Relaxed structures: In0.5Ga0.5As/Al0.5Ga0.5As0.75Sb0.25 on In0.25Al0.75As(001)

Each layer is strained to the substrate's lattice, and an alloy is one quasirandom cell.

Bulk Al0.5Ga0.5As0.75Sb0.25, strained in its (001) plane (8 Al, 12 As, 8 Ga and 4 Sb atoms), relaxed in r2SCAN+rVV10:
32
Lattice="8.1614 0 0 0 8.1614 0 0 0 11.5699" pbc="T T T"
Al 0.124 0.102 0.75
Al 3.964 8.16 0.669
Al 0.012 3.992 0.836
Ga 4.055 4.079 0.756
As 2.066 0.015 2.21
Sb 6.107 0.009 2.191
As 2.054 4.067 2.199
As 6.101 4.061 2.203
Al 2.056 2.05 3.597
Ga 2.044 6.111 3.579
Ga 6.102 2.119 3.709
Ga 6.12 6.033 3.689
As 0.043 2.06 5.032
As 4.034 2.055 5.033
As 0.048 6.102 5.034
As 4.037 6.105 5.036
Al 0.104 0 6.418
Ga 4.001 0.014 6.413
Ga 0.102 4.083 6.45
Ga 3.981 4.065 6.426
As 2.058 0.019 7.921
Sb 6.112 0.02 7.93
As 2.058 4.062 7.919
Sb 6.105 4.06 7.929
Al 2.129 6.105 9.276
Al 2.052 2.059 9.366
Ga 6.012 6.121 9.48
Al 6.119 2.039 9.585
As 0.064 2.069 10.87
As 4.024 2.058 10.877
Sb 0.04 6.105 10.863
As 4.009 6.101 10.871

A superlattice of the two layers (12 Al, 43 As, 24 Ga, 12 In and 5 Sb atoms), relaxed in r2SCAN:
96
Lattice="8.1614 0 0 0 8.1614 0 0 0 35.2421" pbc="T T T"
Ga 8.158 4.1 0.637
Ga 4.103 8.131 0.637
Ga 4.075 4.107 0.656
In 8.128 8.151 0.653
As 2.033 4.089 2.009
As 2.147 0 2.086
As 6.118 4.165 2.054
As 6.003 8.072 2.178
In 6.081 2.078 3.645
Ga 6.079 6.078 3.605
In 2.086 2.074 3.652
In 2.071 6.096 3.657
As 8.038 6.121 5.065
As 0.001 2.031 5.192
As 4.196 6.017 5.184
As 4.087 2.146 5.318
Ga 4.123 4.122 6.742
In 8.123 4.117 6.732
In 4.12 8.123 6.745
In 8.112 8.116 6.744
As 2.145 4.188 8.179
As 6.018 4.085 8.298
As 2.037 8.053 8.299
As 6.115 0.006 8.418
In 2.077 2.076 9.731
Ga 6.08 2.08 9.75
Ga 2.081 6.081 9.723
Ga 6.089 6.092 9.734
As 0.001 6.016 11.06
As 8.055 2.15 11.172
As 4.089 6.119 11.182
As 4.186 2.036 11.296
Ga 4.125 4.115 12.625
Ga 8.114 4.122 12.605
Ga 4.12 8.121 12.646
In 8.131 8.127 12.603
As 2.034 4.086 13.915
As 2.133 0 14.052
As 6.124 4.19 14.085
As 6.04 8.047 14.171
In 2.063 2.097 15.586
In 6.108 2.06 15.618
In 2.051 6.068 15.591
Ga 6.104 6.096 15.648
As 8.084 6.095 17.119
As 0.018 2.066 17.204
As 4.072 2.075 17.24
As 4.152 6.08 17.151
Al 0.078 8.14 18.488
Al 4.006 8.138 18.509
Ga 4.106 4.101 18.634
Al 8.143 4.102 18.587
As 2.029 4.103 19.97
As 2.035 8.138 19.96
Sb 6.13 8.152 20.035
As 6.139 4.089 20.058
Al 2.029 2.046 21.343
Ga 2.041 6.113 21.395
Ga 6.132 2.121 21.522
Ga 6.127 6.038 21.55
As 0.063 2.057 22.85
As 4.02 2.057 22.799
As 0.06 6.105 22.873
As 4.029 6.106 22.865
Al 0.113 0.005 24.244
Ga 3.997 0.03 24.218
Ga 3.979 4.052 24.236
Ga 0.111 4.078 24.275
As 2.063 0.023 25.741
Sb 6.111 0.026 25.747
As 2.065 4.057 25.745
Sb 6.106 4.054 25.753
Al 2.128 6.108 27.095
Al 2.052 2.055 27.189
Ga 6.011 6.124 27.306
Al 6.122 2.035 27.417
As 4.018 2.047 28.696
As 0.072 2.064 28.703
Sb 0.048 6.109 28.699
As 3.999 6.11 28.695
Al 3.952 0.002 30.079
Ga 4.04 4.074 30.128
Al 0.141 0.107 30.168
Al 0.025 3.986 30.24
Sb 6.104 0.018 31.58
As 2.072 4.05 31.618
As 6.079 4.053 31.552
As 2.071 0.028 31.66
Ga 6.102 6.014 33.03
Ga 2.056 6.095 33.004
Al 2.078 2.062 33.077
Ga 6.068 2.138 33.085
As 8.146 2.146 34.407
As 0.001 6.022 34.373
As 4.076 6.101 34.447
As 4.084 2.056 34.53
